Relaxed structures: CaFI on WTeSe

In the stack, the two sheets are strained by up to about 3% to share a cell.

The stack (Ca22F22I22Se18Te18W18), relaxed in r2SCAN+rVV10:
120
Lattice="8.9815 0 0 3.7228 19.8827 0 0 0 26.9838" pbc="T T F"
Te 7.053 0.367 6.986
Te 1.271 1.472 6.984
Te 4.472 2.576 6.981
Te 7.675 3.682 6.981
Te 1.895 4.789 6.983
Te 5.096 5.894 6.985
Te 8.297 6.998 6.988
Te 2.516 8.102 6.991
Te 5.717 9.203 6.991
Te 8.918 10.303 6.987
Te 3.137 11.407 6.982
Te 6.335 12.516 6.979
Te 9.535 13.625 6.977
Te 3.755 14.733 6.979
Te 6.957 15.837 6.984
Te 10.159 16.94 6.989
Te 4.379 18.04 6.99
Te 7.578 19.143 6.989
W 8.262 12.146 8.848
W 2.482 13.25 8.843
W 5.681 14.36 8.847
W 3.195 1.103 8.854
W 6.396 2.212 8.854
W 9.597 3.317 8.853
W 3.819 4.417 8.853
W 7.022 5.519 8.854
W 1.241 6.625 8.859
W 4.439 7.731 8.864
W 7.64 8.836 8.866
W 10.841 9.942 8.865
W 5.06 11.045 8.858
W 8.88 15.467 8.855
W 12.081 16.569 8.862
W 6.301 17.672 8.866
W 9.501 18.777 8.864
W 12.699 19.88 8.858
Se 7.053 0.378 10.481
Se 1.268 1.477 10.474
Se 4.468 2.576 10.48
Se 7.675 3.681 10.486
Se 1.902 4.785 10.484
Se 5.104 5.886 10.481
Se 8.3 6.989 10.485
Se 2.514 8.099 10.492
Se 5.713 9.207 10.495
Se 8.916 10.314 10.494
Se 3.14 11.422 10.487
Se 6.344 12.525 10.471
Se 9.542 13.62 10.46
Se 3.756 14.717 10.47
Se 6.955 15.824 10.487
Se 10.158 16.934 10.496
Se 4.378 18.043 10.496
Se 7.578 19.152 10.491
I 2.128 1.069 14.185
I 5.728 2.882 14.173
I 9.315 4.69 14.168
I 3.934 6.501 14.174
I 7.547 8.309 14.169
I 2.167 10.108 14.168
I 5.765 11.91 14.188
I 9.377 13.728 14.203
I 4.008 15.546 14.188
I 7.61 17.343 14.17
I 11.216 19.14 14.178
Ca 4.801 0.168 15.818
Ca 8.405 1.979 15.817
Ca 3.028 3.787 15.816
Ca 6.633 5.592 15.816
Ca 10.236 7.402 15.816
Ca 4.859 9.208 15.816
Ca 8.465 11.013 15.818
Ca 3.088 12.822 15.82
Ca 6.692 14.632 15.82
Ca 10.297 16.439 15.819
Ca 4.92 18.246 15.818
F 0.31 0.171 17.068
F 6.603 1.074 17.067
F 3.915 1.98 17.069
F 1.228 2.885 17.065
F 7.517 3.788 17.071
F 4.831 4.688 17.066
F 2.141 5.591 17.067
F 8.437 6.494 17.068
F 5.746 7.401 17.066
F 3.058 8.305 17.07
F 9.35 9.208 17.068
F 6.663 10.111 17.069
F 3.971 11.014 17.069
F 10.267 11.918 17.07
F 7.579 12.824 17.068
F 4.887 13.729 17.07
F 11.184 14.63 17.07
F 8.493 15.535 17.069
F 5.809 16.436 17.07
F 12.097 17.343 17.07
F 9.41 18.246 17.07
F 6.721 19.149 17.07
Ca 2.113 1.073 18.312
Ca 5.717 2.882 18.314
Ca 9.322 4.689 18.313
Ca 3.945 6.496 18.312
Ca 7.548 8.305 18.313
Ca 2.171 10.111 18.313
Ca 5.776 11.92 18.312
Ca 9.379 13.728 18.311
Ca 4.002 15.534 18.313
Ca 7.607 17.342 18.313
Ca 11.212 19.149 18.313
I 4.801 0.17 19.964
I 8.405 1.978 19.964
I 3.028 3.785 19.964
I 6.632 5.594 19.964
I 10.237 7.4 19.964
I 4.86 9.208 19.964
I 8.465 11.015 19.964
I 3.087 12.823 19.964
I 6.691 14.63 19.964
I 10.296 16.438 19.964
I 4.919 18.246 19.964
